Relaxed surfaces of CuTaO3 (C2/m)

Miller indices refer to the conventional cell with roughly a = 9.6 Å, b = 8.6 Å, c = 6.8 Å, beta = 90.2°. A slab's termination, or an adsorbate's site, needn't be the most stable one. Unless it was free, the lattice is the bulk crystal's, which may come from another functional.

A (110) slab with H2O added as an adsorbate (8 Cu, 2 H, 25 O and 8 Ta atoms), relaxed in r2SCAN with the first 29 atoms held:
43
Lattice="6.3937 0 0 -0.0182 6.7618 0 0 0 26.755" pbc="T T F"
O 2.093 5.39 6.094
Cu 1.478 0.293 6.431
O 6.153 4.082 6.579
O 0.832 1.994 6.726
O 3.52 3.03 6.695
Cu 5.503 5.762 6.751
Ta 1.768 3.815 6.928
O 4.897 0.642 6.994
Ta 5.253 2.398 7.221
O 1.758 4.146 8.769
O 5.324 2.659 9.106
O 2.287 6.627 10.162
Ta 1.783 4.938 10.527
O 6.14 5.125 10.483
Cu 1.569 1.378 10.764
Ta 5.241 3.378 10.858
O 3.532 4.116 10.852
Cu 5.512 6.76 11.143
O 0.902 2.997 11.307
O 4.796 1.631 11.681
O 1.58 5.131 12.574
O 5.474 3.765 12.948
Cu 0.864 0.002 13.112
O 2.843 2.646 13.403
Ta 1.135 3.384 13.397
Cu 4.807 5.384 13.491
Ta 4.593 1.824 13.728
O 0.235 1.637 13.772
O 4.088 0.134 14.093
O 1.055 4.06 15.157
O 4.609 2.667 15.468
O 1.44 6.345 16.791
Ta 1.156 4.565 17.016
Cu 0.841 1.199 17.167
Ta 4.638 3.096 17.275
O 2.923 3.978 17.489
O 5.539 4.957 17.463
O 0.22 2.842 17.59
Cu 4.895 6.659 17.769
O 4.267 1.553 18.179
O 1.195 5.076 19.286
H 2.001 5.585 19.443
H 0.461 5.698 19.395

A (110) slab with NH3 added as an adsorbate (8 Cu, 3 H, 1 N, 24 O and 8 Ta atoms), relaxed in r2SCAN with the first 29 atoms held:
44
Lattice="6.3937 0 0 -0.0182 6.7618 0 0 0 26.755" pbc="T T F"
O 2.093 5.39 6.094
Cu 1.478 0.293 6.431
O 6.153 4.082 6.579
O 0.832 1.994 6.726
O 3.52 3.03 6.695
Cu 5.503 5.762 6.751
Ta 1.768 3.815 6.928
O 4.897 0.642 6.994
Ta 5.253 2.398 7.221
O 1.758 4.146 8.769
O 5.324 2.659 9.106
O 2.287 6.627 10.162
Ta 1.783 4.938 10.527
O 6.14 5.125 10.483
Cu 1.569 1.378 10.764
Ta 5.241 3.378 10.858
O 3.532 4.116 10.852
Cu 5.512 6.76 11.143
O 0.902 2.997 11.307
O 4.796 1.631 11.681
O 1.58 5.131 12.574
O 5.474 3.765 12.948
Cu 0.864 0.002 13.112
O 2.843 2.646 13.403
Ta 1.135 3.384 13.397
Cu 4.807 5.384 13.491
Ta 4.593 1.824 13.728
O 0.235 1.637 13.772
O 4.088 0.134 14.093
O 1.04 4.073 15.152
O 4.629 2.657 15.47
O 1.445 6.394 16.821
Ta 1.148 4.615 17.017
Cu 0.845 1.246 17.215
Ta 4.641 3.117 17.263
O 2.92 3.978 17.443
O 5.514 4.991 17.41
O 0.221 2.889 17.65
Cu 4.88 6.697 17.749
O 4.264 1.591 18.207
N 1.242 5.063 19.301
H 2.074 5.611 19.495
H 0.43 5.607 19.577
H 1.268 4.209 19.846

A (110) slab (8 Cu, 24 O and 8 Ta atoms), relaxed in HSE06+D4 with the first 29 atoms held:
40
Lattice="6.3937 0 0 -0.0182 6.7618 0 0 0 26.755" pbc="T T F"
O 2.093 5.39 6.094
Cu 1.478 0.293 6.431
O 6.153 4.082 6.579
O 0.832 1.994 6.726
O 3.52 3.03 6.695
Cu 5.503 5.762 6.751
Ta 1.768 3.815 6.928
O 4.897 0.642 6.994
Ta 5.253 2.398 7.221
O 1.758 4.146 8.769
O 5.324 2.659 9.106
O 2.287 6.627 10.162
Ta 1.783 4.938 10.527
O 6.14 5.125 10.483
Cu 1.569 1.378 10.764
Ta 5.241 3.378 10.858
O 3.532 4.116 10.852
Cu 5.512 6.76 11.143
O 0.902 2.997 11.307
O 4.796 1.631 11.681
O 1.58 5.131 12.574
O 5.474 3.765 12.948
Cu 0.864 0.002 13.112
O 2.843 2.646 13.403
Ta 1.135 3.384 13.397
Cu 4.807 5.384 13.491
Ta 4.593 1.824 13.728
O 0.235 1.637 13.772
O 4.088 0.134 14.093
O 1.041 4.131 15.126
O 4.627 2.602 15.478
Ta 1.109 4.374 17.01
Ta 4.607 2.958 17.306
O 1.477 6.105 17.302
Cu 0.928 1.025 17.516
O 2.845 3.725 17.491
O 5.523 4.77 17.473
O 0.223 2.701 17.648
Cu 4.836 6.464 17.807
O 4.288 1.407 18.164

A (110) slab with H2O added as an adsorbate (8 Cu, 2 H, 25 O and 8 Ta atoms), relaxed in HSE06+D4 with the first 29 atoms held:
43
Lattice="6.3937 0 0 -0.0182 6.7618 0 0 0 26.755" pbc="T T F"
O 2.093 5.39 6.094
Cu 1.478 0.293 6.431
O 6.153 4.082 6.579
O 0.832 1.994 6.726
O 3.52 3.03 6.695
Cu 5.503 5.762 6.751
Ta 1.768 3.815 6.928
O 4.897 0.642 6.994
Ta 5.253 2.398 7.221
O 1.758 4.146 8.769
O 5.324 2.659 9.106
O 2.287 6.627 10.162
Ta 1.783 4.938 10.527
O 6.14 5.125 10.483
Cu 1.569 1.378 10.764
Ta 5.241 3.378 10.858
O 3.532 4.116 10.852
Cu 5.512 6.76 11.143
O 0.902 2.997 11.307
O 4.796 1.631 11.681
O 1.58 5.131 12.574
O 5.474 3.765 12.948
Cu 0.864 0.002 13.112
O 2.843 2.646 13.403
Ta 1.135 3.384 13.397
Cu 4.807 5.384 13.491
Ta 4.593 1.824 13.728
O 0.235 1.637 13.772
O 4.088 0.134 14.093
O 1.049 4.079 15.138
O 4.61 2.659 15.46
O 1.467 6.328 16.786
Ta 1.165 4.563 16.994
Cu 0.909 1.215 17.121
Ta 4.651 3.104 17.257
O 2.928 3.975 17.442
O 0.227 2.843 17.533
O 5.546 4.951 17.459
Cu 4.85 6.65 17.76
O 4.279 1.583 18.175
O 1.193 5.03 19.275
H 0.386 5.545 19.402
H 1.926 5.632 19.442

A (110) slab with NH3 added as an adsorbate (8 Cu, 3 H, 1 N, 24 O and 8 Ta atoms), relaxed in HSE06+D4 with the first 29 atoms held:
44
Lattice="6.3937 0 0 -0.0182 6.7618 0 0 0 26.755" pbc="T T F"
O 2.093 5.39 6.094
Cu 1.478 0.293 6.431
O 6.153 4.082 6.579
O 0.832 1.994 6.726
O 3.52 3.03 6.695
Cu 5.503 5.762 6.751
Ta 1.768 3.815 6.928
O 4.897 0.642 6.994
Ta 5.253 2.398 7.221
O 1.758 4.146 8.769
O 5.324 2.659 9.106
O 2.287 6.627 10.162
Ta 1.783 4.938 10.527
O 6.14 5.125 10.483
Cu 1.569 1.378 10.764
Ta 5.241 3.378 10.858
O 3.532 4.116 10.852
Cu 5.512 6.76 11.143
O 0.902 2.997 11.307
O 4.796 1.631 11.681
O 1.58 5.131 12.574
O 5.474 3.765 12.948
Cu 0.864 0.002 13.112
O 2.843 2.646 13.403
Ta 1.135 3.384 13.397
Cu 4.807 5.384 13.491
Ta 4.593 1.824 13.728
O 0.235 1.637 13.772
O 4.088 0.134 14.093
O 1.036 4.082 15.135
O 4.631 2.647 15.464
O 1.467 6.373 16.801
Ta 1.154 4.61 16.996
Cu 0.911 1.258 17.161
Ta 4.653 3.125 17.248
O 2.926 3.978 17.405
O 5.524 4.982 17.403
O 0.23 2.885 17.594
Cu 4.846 6.686 17.746
O 4.284 1.62 18.207
N 1.266 5.01 19.283
H 2.087 5.571 19.476
H 0.445 5.515 19.594
H 1.334 4.138 19.791
